Relaxed structures from a DFT study of a free-standing 1.2 nm thick (110) film of TiN (Fm-3m); 8 atomic layers

They can include metastable forms, forms that only their symmetry keeps from distorting, and reference structures, such as a clean host or a free molecule. Many lattices were held, and may come from another functional.

A film (8 N and 8 Ti atoms), relaxed in PBEsol:
16
Lattice="2.9943 0 0 0 4.2346 0 0 0 25.5" pbc="T T F"
N 1.497 0 7.594
Ti 1.497 2.117 7.741
Ti 0 0 8.947
N 0 2.117 9.023
N 1.497 0 10.539
Ti 1.497 2.117 10.543
Ti 0 0 12.015
N 0 2.117 12.013
N 1.497 0 13.487
Ti 1.497 2.117 13.485
Ti 0 0 14.957
N 0 2.117 14.961
N 1.497 0 16.477
Ti 1.497 2.117 16.553
Ti 0 0 17.759
N 0 2.117 17.906

A film (8 N and 8 Ti atoms), relaxed in r2SCAN:
16
Lattice="2.9943 0 0 0 4.2346 0 0 0 25.5" pbc="T T F"
N 1.497 0 7.537
Ti 1.497 2.117 7.678
Ti 0 0 8.892
N 0 2.117 8.978
N 1.497 0 10.513
Ti 1.497 2.117 10.511
Ti 0 0 12.008
N 0 2.117 12.004
N 1.497 0 13.496
Ti 1.497 2.117 13.492
Ti 0 0 14.989
N 0 2.117 14.987
N 1.497 0 16.522
Ti 1.497 2.117 16.608
Ti 0 0 17.822
N 0 2.117 17.963
